Relaxed structures from a DFT study of interstitial N at the coincidence interface of C54 TiSi2(001) with Ta-terminated WC-type TaN(0001)

They can include metastable forms and reference structures, such as a clean host or a free molecule. Learned potentials proposed many of the starting structures, and made any amorphous part.

A slab (N58Si84Ta76Ti42), relaxed in r2SCAN with the first 59 atoms held:
260
Lattice="11.873 4.1324 0 2.3153 12.3972 0 0 0 34.83" pbc="T T F"
N 11.844 4.145 13.745
N 8.96 4.377 13.738
N 6.085 4.59 13.733
N 10.556 6.762 13.746
N 7.686 6.989 13.722
N 4.837 7.207 13.717
N 1.982 7.398 13.747
N 12.201 9.172 13.735
N 6.466 9.595 13.705
N 3.54 9.807 13.711
N 9.671 14.342 13.713
N 4.454 2.196 13.775
N 1.575 2.393 13.783
N 3.201 4.788 13.755
N 9.325 9.377 13.777
N 10.945 11.767 13.788
N 8.063 11.978 13.762
N 5.159 12.203 13.761
N 12.563 14.166 13.763
Ta 7.452 3.585 15.12
Ta 4.952 8.907 15.101
Ta 4.6 3.892 15.247
Ta 1.677 4.059 15.21
Ta 11.893 5.793 15.221
Ta 8.993 6.063 15.205
Ta 6.201 6.26 15.228
Ta 3.402 6.442 15.21
Ta 10.73 8.451 15.205
Ta 7.803 8.623 15.22
Ta 2.095 9.028 15.248
Ta 12.369 10.837 15.216
Ta 6.556 11.261 15.179
Ta 3.634 11.432 15.209
Ta 11.091 13.462 15.218
Ta 8.157 13.649 15.183
Ta 2.965 1.464 15.34
Ta 9.436 11.041 15.331
Ta 12.641 15.888 15.252
Si 10.111 5.504 17.448
Si 2.297 7.098 17.423
Si 11.968 9.564 17.449
Si 7.32 9.838 17.435
Si 5.025 10.939 17.399
Si 9.688 13.972 17.405
Si 5.088 2.686 17.46
Si 5.08 5.472 17.479
Si 7.348 7.04 17.46
Si 12.4 7.008 17.458
Ti 7.539 4.386 17.619
Ti 4.884 8.118 17.614
Si 2.646 9.87 17.597
Si 12.076 15.005 17.581
Ti 2.792 4.176 17.679
Ti 9.619 8.371 17.657
Ti 11.904 12.332 17.666
Ti 2.766 12.532 17.655
Ti 7.364 12.45 17.655
Si 2.771 1.491 17.88
Si 9.625 11.016 17.877
N 9.325 9.374 5.319
Ta 2.981 1.466 6.513
Ta 7.469 3.651 6.506
Ta 4.588 3.86 6.503
Ta 1.719 4.074 6.511
Ta 11.98 5.804 6.511
Ta 9.087 6.024 6.521
Ta 6.194 6.244 6.502
Ta 3.316 6.465 6.507
Ta 10.693 8.433 6.462
Ta 7.826 8.651 6.458
Ta 4.92 8.861 6.503
Ta 2.05 9.08 6.503
Ta 12.326 10.826 6.525
Ta 9.437 11.03 6.463
Ta 6.545 11.264 6.523
Ta 3.678 11.468 6.504
Ta 11.057 13.449 6.509
Ta 8.167 13.66 6.509
Ta 12.669 15.83 6.505
N 4.475 2.193 7.985
N 1.599 2.406 7.986
N 11.853 4.15 7.982
N 8.971 4.377 7.976
N 6.084 4.587 7.979
N 3.205 4.798 7.983
N 10.592 6.757 7.982
N 7.697 6.977 7.977
N 4.814 7.192 7.974
N 1.932 7.41 7.978
N 12.205 9.148 7.985
N 9.32 9.373 7.982
N 6.432 9.586 7.977
N 3.552 9.804 7.978
N 10.935 11.771 7.984
N 8.056 11.988 7.983
N 5.18 12.194 7.979
N 12.549 14.161 7.981
N 9.669 14.38 7.981
Ta 2.975 1.466 9.413
Ta 7.468 3.646 9.399
Ta 4.586 3.858 9.405
Ta 1.706 4.074 9.408
Ta 11.967 5.818 9.407
Ta 9.085 6.04 9.4
Ta 6.202 6.254 9.395
Ta 3.318 6.467 9.402
Ta 10.702 8.427 9.4
Ta 7.818 8.646 9.393
Ta 4.937 8.862 9.392
Ta 2.055 9.081 9.402
Ta 12.312 10.819 9.407
Ta 9.436 11.042 9.404
Ta 6.557 11.255 9.402
Ta 3.673 11.472 9.403
Ta 11.05 13.432 9.405
Ta 8.17 13.648 9.405
Ta 12.666 15.825 9.404
N 4.821 7.194 10.847
N 6.442 9.59 10.847
N 3.554 9.807 10.849
N 4.466 2.191 10.868
N 1.591 2.407 10.871
N 11.847 4.151 10.86
N 8.969 4.369 10.853
N 6.084 4.584 10.853
N 3.205 4.799 10.86
N 10.584 6.763 10.86
N 7.702 6.982 10.852
N 1.942 7.412 10.859
N 12.199 9.152 10.863
N 9.322 9.376 10.857
N 10.933 11.762 10.865
N 8.058 11.98 10.862
N 5.172 12.202 10.864
N 12.551 14.156 10.86
N 9.669 14.37 10.856
Ta 2.966 1.467 12.335
Ta 7.467 3.64 12.292
Ta 4.583 3.855 12.314
Ta 1.704 4.075 12.317
Ta 11.957 5.819 12.316
Ta 9.082 6.038 12.303
Ta 6.2 6.253 12.294
Ta 3.326 6.464 12.304
Ta 10.699 8.433 12.31
Ta 7.825 8.654 12.297
Ta 4.942 8.866 12.282
Ta 2.059 9.081 12.308
Ta 12.32 10.821 12.314
Ta 9.442 11.039 12.329
Ta 6.557 11.26 12.303
Ta 3.67 11.477 12.305
Ta 11.054 13.424 12.312
Ta 8.168 13.643 12.308
Ta 12.662 15.821 12.312
Ti 3.792 6.25 19.619
Ti 8.613 6.256 19.618
Si 8.686 3.513 19.706
Si 6.183 4.847 19.686
Si 10.972 4.84 19.722
Si 1.404 4.876 19.694
Si 11 7.624 19.681
Si 6.228 7.655 19.691
Si 3.727 8.99 19.703
Ti 6.154 10.379 19.697
Si 13.292 11.802 19.724
Ti 8.565 14.522 19.712
Ti 1.461 2.146 19.805
Si 3.918 3.479 19.78
Si 8.489 9.027 19.77
Ti 10.943 10.355 19.8
Si 3.855 11.782 19.791
Si 8.531 11.794 19.829
Si 6.194 13.109 19.831
Si 10.865 13.124 19.804
Ti 13.3 14.52 19.778
Si 3.785 4.879 21.843
Si 8.549 4.878 21.834
Ti 6.202 6.246 21.836
Si 3.845 7.625 21.826
Si 8.611 7.627 21.838
Si 6.131 8.969 21.842
Si 1.45 0.724 21.9
Ti 3.848 2.13 21.917
Si 1.504 3.545 21.905
Si 6.272 3.532 21.863
Ti 1.435 6.25 21.864
Ti 10.97 6.251 21.867
Si 10.898 8.954 21.897
Ti 3.788 10.365 21.876
Ti 8.55 10.371 21.911
Si 6.193 11.745 21.895
Si 10.945 11.778 21.895
Si 13.27 13.122 21.88
Si 8.518 13.153 21.906
Ti 10.918 14.547 21.884
Si 13.321 15.912 21.889
Si 4.966 6.915 23.949
Si 0.314 1.438 24.011
Si 2.601 2.803 24.038
Si 7.371 2.812 24.025
Ti 5.016 4.188 23.988
Ti 9.774 4.196 23.994
Si 2.662 5.562 24.016
Si 7.426 5.573 23.997
Si 9.72 6.934 23.99
Ti 2.627 8.309 23.99
Ti 7.371 8.309 23.98
Ti 12.13 8.312 24.024
Si 5.027 9.7 23.968
Si 9.79 9.697 24.028
Si 2.578 11.072 24.015
Si 7.336 11.066 24.001
Si 12.091 11.055 23.983
Ti 4.99 12.457 24.013
Ti 9.736 12.454 24.019
Si 12.143 13.841 23.977
Si 7.39 13.85 24.003
Si 5.048 2.793 26.124
Si 4.991 5.592 26.104
Si 9.786 5.579 26.123
Si 2.551 6.943 26.14
Si 7.307 6.949 26.131
Si 12.128 6.919 26.145
Ti 4.977 8.303 26.088
Si 2.675 9.699 26.14
Si 7.382 9.725 26.115
Si 12.095 9.733 26.128
Si 4.981 11.028 26.119
Ti 7.378 12.461 26.122
Ti 12.114 12.453 26.102
Si 12.129 15.176 26.11
Si 2.729 1.423 26.165
Ti 2.629 4.181 26.227
Ti 7.408 4.199 26.215
Ti 9.739 8.302 26.192
Si 9.677 11.061 26.164
Ti 2.618 12.458 26.197
Si 9.803 13.831 26.159
Ti 1.511 2.114 28.244
Si 6.002 5.004 28.249
Ti 3.728 6.234 28.246
Ti 8.512 6.247 28.219
Si 8.386 9.008 28.233
Si 3.977 11.74 28.237
Si 4.03 3.38 28.265
Si 8.791 3.367 28.254
Si 10.786 4.947 28.276
Si 1.245 5 28.26
Si 11.104 7.555 28.288
Si 6.123 7.671 28.298
Si 3.841 8.933 28.281
Ti 6.184 10.38 28.295
Ti 10.855 10.374 28.287
Si 8.527 11.838 28.305
Si 13.243 11.835 28.309
Si 6.22 13.097 28.324
Si 11 13.072 28.318
Ti 8.625 14.544 28.259
Ti 13.38 14.533 28.262

A slab (N58Si84Ta76Ti42), relaxed in r2SCAN with the first 59 atoms held:
260
Lattice="11.873 4.1324 0 2.3153 12.3972 0 0 0 34.83" pbc="T T F"
N 11.844 4.145 13.745
N 8.96 4.377 13.738
N 6.085 4.59 13.733
N 10.556 6.762 13.746
N 7.686 6.989 13.722
N 4.837 7.207 13.717
N 1.982 7.398 13.747
N 12.201 9.172 13.735
N 6.466 9.595 13.705
N 3.54 9.807 13.711
N 9.671 14.342 13.713
N 4.454 2.196 13.775
N 1.575 2.393 13.783
N 3.201 4.788 13.755
N 9.325 9.377 13.777
N 10.945 11.767 13.788
N 8.063 11.978 13.762
N 5.159 12.203 13.761
N 12.563 14.166 13.763
Ta 7.452 3.585 15.12
Ta 4.952 8.907 15.101
Ta 4.6 3.892 15.247
Ta 1.677 4.059 15.21
Ta 11.893 5.793 15.221
Ta 8.993 6.063 15.205
Ta 6.201 6.26 15.228
Ta 3.402 6.442 15.21
Ta 10.73 8.451 15.205
Ta 7.803 8.623 15.22
Ta 2.095 9.028 15.248
Ta 12.369 10.837 15.216
Ta 6.556 11.261 15.179
Ta 3.634 11.432 15.209
Ta 11.091 13.462 15.218
Ta 8.157 13.649 15.183
Ta 2.965 1.464 15.34
Ta 9.436 11.041 15.331
Ta 12.641 15.888 15.252
Si 10.111 5.504 17.448
Si 2.297 7.098 17.423
Si 11.968 9.564 17.449
Si 7.32 9.838 17.435
Si 5.025 10.939 17.399
Si 9.688 13.972 17.405
Si 5.088 2.686 17.46
Si 5.08 5.472 17.479
Si 7.348 7.04 17.46
Si 12.4 7.008 17.458
Ti 7.539 4.386 17.619
Ti 4.884 8.118 17.614
Si 2.646 9.87 17.597
Si 12.076 15.005 17.581
Ti 2.792 4.176 17.679
Ti 9.619 8.371 17.657
Ti 11.904 12.332 17.666
Ti 2.766 12.532 17.655
Ti 7.364 12.45 17.655
Si 2.771 1.491 17.88
Si 9.625 11.016 17.877
Ta 8.046 14.211 4.969
N 8.831 12.61 5.571
Ta 3.074 1.539 6.525
Ta 7.407 3.584 6.515
Ta 4.586 3.835 6.547
Ta 1.734 4.061 6.518
Ta 11.98 5.804 6.505
Ta 9.077 6.018 6.498
Ta 6.202 6.273 6.492
Ta 3.321 6.487 6.502
Ta 10.723 8.394 6.511
Ta 7.825 8.685 6.516
Ta 4.978 8.906 6.496
Ta 2.034 9.103 6.496
Ta 12.318 10.831 6.52
Ta 9.487 10.991 6.546
Ta 6.73 11.419 6.517
Ta 3.708 11.492 6.494
Ta 10.854 13.458 6.496
Ta 12.616 15.795 6.499
N 1.588 2.417 7.984
N 11.857 4.149 7.962
N 8.98 4.375 7.971
N 6.084 4.592 8.001
N 3.189 4.828 7.994
N 10.589 6.75 7.975
N 7.701 6.978 7.967
N 4.824 7.212 7.961
N 1.939 7.426 7.975
N 12.202 9.152 7.981
N 9.327 9.338 8.002
N 6.449 9.597 7.967
N 3.561 9.82 7.957
N 10.934 11.753 8.002
N 5.205 12.209 7.973
N 12.531 14.158 7.952
N 9.72 14.398 8.046
N 4.405 2.251 8.068
N 8.062 11.896 8.079
Ta 8.165 13.645 9.329
Ta 2.968 1.477 9.417
Ta 7.473 3.641 9.402
Ta 4.578 3.866 9.418
Ta 1.702 4.084 9.414
Ta 11.967 5.816 9.404
Ta 9.085 6.031 9.397
Ta 6.204 6.255 9.395
Ta 3.321 6.48 9.4
Ta 10.703 8.419 9.41
Ta 7.821 8.637 9.404
Ta 4.939 8.87 9.386
Ta 2.056 9.088 9.391
Ta 12.317 10.822 9.411
Ta 9.434 11.023 9.431
Ta 6.559 11.249 9.408
Ta 3.679 11.479 9.392
Ta 11.052 13.434 9.403
Ta 12.669 15.825 9.396
N 4.823 7.2 10.845
N 3.554 9.81 10.845
N 9.665 14.366 10.848
N 4.468 2.191 10.867
N 1.587 2.41 10.874
N 11.848 4.151 10.856
N 8.972 4.368 10.854
N 6.086 4.588 10.864
N 3.201 4.807 10.867
N 10.582 6.758 10.861
N 7.703 6.977 10.853
N 1.945 7.418 10.858
N 12.2 9.154 10.867
N 9.324 9.367 10.872
N 6.441 9.588 10.852
N 10.939 11.761 10.877
N 8.057 11.98 10.862
N 5.169 12.203 10.871
N 12.552 14.156 10.858
Ta 2.967 1.468 12.333
Ta 7.466 3.638 12.289
Ta 4.583 3.856 12.314
Ta 1.704 4.076 12.319
Ta 11.957 5.819 12.315
Ta 9.082 6.035 12.302
Ta 6.2 6.252 12.295
Ta 3.327 6.467 12.304
Ta 10.699 8.431 12.315
Ta 7.825 8.652 12.302
Ta 4.941 8.867 12.28
Ta 2.059 9.083 12.305
Ta 12.321 10.822 12.315
Ta 9.443 11.039 12.334
Ta 6.558 11.261 12.302
Ta 3.671 11.478 12.302
Ta 11.053 13.425 12.308
Ta 8.168 13.643 12.29
Ta 12.663 15.82 12.308
Ti 3.792 6.25 19.619
Ti 8.613 6.256 19.618
Si 8.686 3.513 19.705
Si 6.183 4.847 19.686
Si 10.971 4.84 19.722
Si 1.404 4.875 19.695
Si 10.999 7.625 19.681
Si 6.228 7.655 19.691
Si 3.727 8.99 19.703
Ti 6.154 10.379 19.697
Si 13.292 11.802 19.724
Ti 8.565 14.522 19.712
Ti 1.461 2.146 19.805
Si 3.918 3.479 19.78
Si 8.488 9.027 19.771
Ti 10.942 10.355 19.8
Si 3.855 11.782 19.791
Si 8.531 11.794 19.829
Si 6.194 13.11 19.831
Si 10.864 13.124 19.804
Ti 13.3 14.52 19.778
Si 3.784 4.879 21.843
Si 8.549 4.878 21.834
Ti 6.201 6.246 21.836
Si 3.844 7.625 21.826
Si 8.61 7.627 21.838
Si 6.131 8.969 21.842
Si 1.45 0.724 21.9
Ti 3.848 2.13 21.917
Si 1.503 3.545 21.906
Si 6.272 3.532 21.863
Ti 1.434 6.25 21.865
Ti 10.97 6.251 21.867
Si 10.898 8.955 21.897
Ti 3.788 10.365 21.876
Ti 8.55 10.371 21.911
Si 6.193 11.745 21.896
Si 10.944 11.778 21.895
Si 13.269 13.122 21.88
Si 8.518 13.153 21.906
Ti 10.917 14.547 21.884
Si 13.321 15.912 21.889
Si 4.965 6.916 23.949
Si 0.314 1.438 24.012
Si 2.601 2.802 24.038
Si 7.371 2.813 24.025
Ti 5.015 4.188 23.988
Ti 9.773 4.196 23.994
Si 2.661 5.561 24.017
Si 7.426 5.573 23.997
Si 9.719 6.933 23.99
Ti 2.626 8.309 23.991
Ti 7.371 8.309 23.98
Ti 12.129 8.312 24.024
Si 5.026 9.7 23.968
Si 9.789 9.697 24.028
Si 2.577 11.072 24.016
Si 7.335 11.066 24.001
Si 12.09 11.055 23.984
Ti 4.99 12.457 24.014
Ti 9.736 12.454 24.019
Si 12.143 13.841 23.978
Si 7.389 13.85 24.004
Si 5.047 2.792 26.124
Si 4.989 5.593 26.104
Si 9.784 5.578 26.122
Si 2.55 6.943 26.14
Si 7.305 6.949 26.131
Si 12.128 6.92 26.146
Ti 4.976 8.303 26.088
Si 2.675 9.698 26.14
Si 7.382 9.725 26.116
Si 12.094 9.734 26.128
Si 4.981 11.027 26.119
Ti 7.377 12.461 26.123
Ti 12.113 12.453 26.103
Si 12.128 15.176 26.111
Si 2.729 1.423 26.165
Ti 2.628 4.181 26.228
Ti 7.406 4.198 26.216
Ti 9.738 8.302 26.191
Si 9.675 11.062 26.165
Ti 2.618 12.458 26.199
Si 9.803 13.831 26.16
Ti 1.509 2.113 28.243
Si 5.999 5.004 28.25
Ti 3.727 6.235 28.247
Ti 8.51 6.246 28.217
Si 8.386 9.004 28.234
Si 3.979 11.737 28.237
Si 4.029 3.381 28.265
Si 8.792 3.368 28.254
Si 10.784 4.949 28.276
Si 1.242 4.999 28.26
Si 11.101 7.555 28.289
Si 6.123 7.672 28.299
Si 3.842 8.935 28.282
Ti 6.186 10.381 28.296
Ti 10.853 10.373 28.287
Si 8.526 11.843 28.306
Si 13.242 11.834 28.309
Si 6.22 13.098 28.325
Si 10.997 13.07 28.319
Ti 8.625 14.547 28.259
Ti 13.379 14.533 28.262

A slab (N58Si84Ta76Ti42), relaxed in r2SCAN with the first 59 atoms held:
260
Lattice="11.873 4.1324 0 2.3153 12.3972 0 0 0 34.83" pbc="T T F"
N 11.844 4.145 13.745
N 8.96 4.377 13.738
N 6.085 4.59 13.733
N 10.556 6.762 13.746
N 7.686 6.989 13.722
N 4.837 7.207 13.717
N 1.982 7.398 13.747
N 12.201 9.172 13.735
N 6.466 9.595 13.705
N 3.54 9.807 13.711
N 9.671 14.342 13.713
N 4.454 2.196 13.775
N 1.575 2.393 13.783
N 3.201 4.788 13.755
N 9.325 9.377 13.777
N 10.945 11.767 13.788
N 8.063 11.978 13.762
N 5.159 12.203 13.761
N 12.563 14.166 13.763
Ta 7.452 3.585 15.12
Ta 4.952 8.907 15.101
Ta 4.6 3.892 15.247
Ta 1.677 4.059 15.21
Ta 11.893 5.793 15.221
Ta 8.993 6.063 15.205
Ta 6.201 6.26 15.228
Ta 3.402 6.442 15.21
Ta 10.73 8.451 15.205
Ta 7.803 8.623 15.22
Ta 2.095 9.028 15.248
Ta 12.369 10.837 15.216
Ta 6.556 11.261 15.179
Ta 3.634 11.432 15.209
Ta 11.091 13.462 15.218
Ta 8.157 13.649 15.183
Ta 2.965 1.464 15.34
Ta 9.436 11.041 15.331
Ta 12.641 15.888 15.252
Si 10.111 5.504 17.448
Si 2.297 7.098 17.423
Si 11.968 9.564 17.449
Si 7.32 9.838 17.435
Si 5.025 10.939 17.399
Si 9.688 13.972 17.405
Si 5.088 2.686 17.46
Si 5.08 5.472 17.479
Si 7.348 7.04 17.46
Si 12.4 7.008 17.458
Ti 7.539 4.386 17.619
Ti 4.884 8.118 17.614
Si 2.646 9.87 17.597
Si 12.076 15.005 17.581
Ti 2.792 4.176 17.679
Ti 9.619 8.371 17.657
Ti 11.904 12.332 17.666
Ti 2.766 12.532 17.655
Ti 7.364 12.45 17.655
Si 2.771 1.491 17.88
Si 9.625 11.016 17.877
N 12.689 12.31 5.413
Ta 11.026 13.445 6.443
Ta 2.976 1.483 6.505
Ta 7.473 3.64 6.503
Ta 4.59 3.861 6.514
Ta 1.7 4.085 6.516
Ta 11.968 5.841 6.518
Ta 9.073 6.042 6.504
Ta 6.196 6.251 6.507
Ta 3.355 6.448 6.498
Ta 10.669 8.41 6.519
Ta 7.798 8.64 6.509
Ta 4.93 8.873 6.506
Ta 2.083 9.203 6.454
Ta 12.218 10.755 6.459
Ta 9.378 11.017 6.518
Ta 6.539 11.256 6.51
Ta 3.682 11.515 6.517
Ta 8.173 13.645 6.508
Ta 12.667 15.883 6.515
N 4.475 2.192 7.983
N 1.594 2.416 7.989
N 11.853 4.168 7.989
N 8.967 4.376 7.983
N 6.09 4.581 7.98
N 3.212 4.801 7.98
N 10.579 6.764 7.992
N 7.697 6.978 7.979
N 4.822 7.192 7.973
N 1.944 7.409 7.954
N 12.204 9.119 8.002
N 9.307 9.365 7.989
N 6.432 9.589 7.983
N 3.589 9.818 7.995
N 10.922 11.753 7.959
N 8.045 11.979 7.987
N 5.174 12.209 7.988
N 12.554 14.17 7.955
N 9.674 14.368 7.957
Ta 2.974 1.471 9.413
Ta 7.469 3.641 9.397
Ta 4.588 3.859 9.408
Ta 1.708 4.075 9.414
Ta 11.965 5.821 9.415
Ta 9.081 6.037 9.405
Ta 6.201 6.25 9.4
Ta 3.316 6.473 9.393
Ta 10.699 8.427 9.413
Ta 7.816 8.646 9.405
Ta 4.939 8.865 9.398
Ta 2.06 9.08 9.384
Ta 12.317 10.818 9.389
Ta 9.434 11.037 9.411
Ta 6.553 11.26 9.408
Ta 3.676 11.478 9.408
Ta 11.053 13.428 9.385
Ta 8.169 13.646 9.404
Ta 12.666 15.825 9.404
N 4.82 7.194 10.847
N 1.941 7.414 10.846
N 3.553 9.807 10.849
N 12.55 14.153 10.849
N 9.672 14.367 10.848
N 4.468 2.191 10.868
N 1.591 2.409 10.872
N 11.846 4.152 10.864
N 8.968 4.367 10.852
N 6.085 4.582 10.853
N 3.205 4.801 10.861
N 10.58 6.762 10.864
N 7.701 6.979 10.855
N 12.2 9.155 10.862
N 9.32 9.376 10.865
N 6.441 9.593 10.851
N 10.936 11.764 10.855
N 8.057 11.981 10.862
N 5.171 12.206 10.867
Ta 2.966 1.468 12.336
Ta 7.467 3.638 12.291
Ta 4.583 3.856 12.315
Ta 1.704 4.076 12.318
Ta 11.956 5.82 12.319
Ta 9.081 6.037 12.305
Ta 6.199 6.252 12.296
Ta 3.326 6.465 12.301
Ta 10.699 8.434 12.315
Ta 7.824 8.654 12.302
Ta 4.941 8.866 12.283
Ta 2.058 9.081 12.302
Ta 12.321 10.822 12.308
Ta 9.444 11.04 12.331
Ta 6.557 11.261 12.305
Ta 3.669 11.477 12.306
Ta 11.055 13.424 12.305
Ta 8.169 13.643 12.307
Ta 12.662 15.819 12.311
Ti 3.792 6.249 19.619
Ti 8.613 6.256 19.618
Si 8.686 3.513 19.706
Si 6.183 4.847 19.686
Si 10.972 4.84 19.722
Si 1.404 4.876 19.694
Si 11 7.624 19.681
Si 6.228 7.655 19.691
Si 3.727 8.99 19.703
Ti 6.155 10.379 19.697
Si 13.293 11.802 19.724
Ti 8.565 14.522 19.712
Ti 1.461 2.146 19.805
Si 3.918 3.479 19.78
Si 8.489 9.027 19.77
Ti 10.943 10.355 19.8
Si 3.855 11.782 19.791
Si 8.532 11.794 19.829
Si 6.194 13.109 19.831
Si 10.865 13.124 19.804
Ti 13.3 14.52 19.778
Si 3.785 4.879 21.843
Si 8.55 4.878 21.834
Ti 6.202 6.246 21.836
Si 3.845 7.625 21.826
Si 8.611 7.627 21.838
Si 6.132 8.969 21.841
Si 1.451 0.724 21.9
Ti 3.849 2.13 21.917
Si 1.504 3.545 21.905
Si 6.272 3.532 21.863
Ti 1.435 6.25 21.864
Ti 10.971 6.251 21.867
Si 10.899 8.954 21.896
Ti 3.789 10.365 21.876
Ti 8.55 10.371 21.91
Si 6.194 11.745 21.895
Si 10.945 11.778 21.895
Si 13.27 13.122 21.88
Si 8.519 13.153 21.906
Ti 10.918 14.547 21.884
Si 13.322 15.912 21.889
Si 4.966 6.915 23.949
Si 0.315 1.438 24.012
Si 2.602 2.803 24.037
Si 7.372 2.812 24.024
Ti 5.016 4.188 23.988
Ti 9.774 4.196 23.994
Si 2.662 5.562 24.016
Si 7.426 5.573 23.997
Si 9.72 6.933 23.99
Ti 2.628 8.309 23.991
Ti 7.372 8.309 23.979
Ti 12.13 8.311 24.023
Si 5.027 9.7 23.968
Si 9.791 9.696 24.026
Si 2.579 11.072 24.016
Si 7.337 11.066 24.001
Si 12.092 11.056 23.983
Ti 4.99 12.457 24.013
Ti 9.737 12.454 24.019
Si 7.391 13.85 24.004
Si 12.144 13.841 23.978
Si 5.049 2.792 26.124
Si 4.991 5.593 26.104
Si 9.784 5.579 26.122
Si 2.552 6.942 26.14
Si 7.306 6.949 26.131
Si 12.127 6.92 26.145
Ti 4.978 8.304 26.088
Si 2.676 9.698 26.14
Si 7.383 9.724 26.115
Si 12.097 9.734 26.127
Si 4.983 11.027 26.118
Ti 7.379 12.461 26.125
Ti 12.116 12.453 26.103
Si 12.13 15.176 26.111
Si 2.729 1.423 26.163
Ti 2.63 4.181 26.227
Ti 7.408 4.198 26.216
Ti 9.739 8.302 26.19
Si 9.679 11.06 26.163
Ti 2.618 12.458 26.199
Si 9.804 13.831 26.159
Ti 1.509 2.113 28.241
Si 6.002 5.003 28.249
Ti 3.729 6.234 28.248
Ti 8.511 6.248 28.218
Si 8.389 9.005 28.233
Si 3.98 11.735 28.236
Si 4.031 3.38 28.266
Si 8.791 3.367 28.254
Si 10.783 4.95 28.276
Si 1.246 4.997 28.258
Si 11.101 7.557 28.288
Si 6.12 7.672 28.299
Si 3.845 8.932 28.284
Ti 6.187 10.38 28.295
Ti 10.858 10.374 28.288
Si 8.536 11.836 28.301
Si 13.244 11.834 28.31
Si 6.212 13.1 28.321
Si 11 13.071 28.318
Ti 8.625 14.543 28.259
Ti 13.381 14.534 28.261
